Relaxed crystal structures

BP (Fm-3m), relaxed in r2SCAN:
{"group": "Fm-3m", "cell": {"a": 4.321}, "sites": [["B", "4a", 0, 0, 0], ["P", "4b", 0.5, 0.5, 0.5]]}

BN (Fm-3m), relaxed in r2SCAN:
{"group": "Fm-3m", "cell": {"a": 3.492}, "sites": [["B", "4a", 0, 0, 0], ["N", "4b", 0.5, 0.5, 0.5]]}
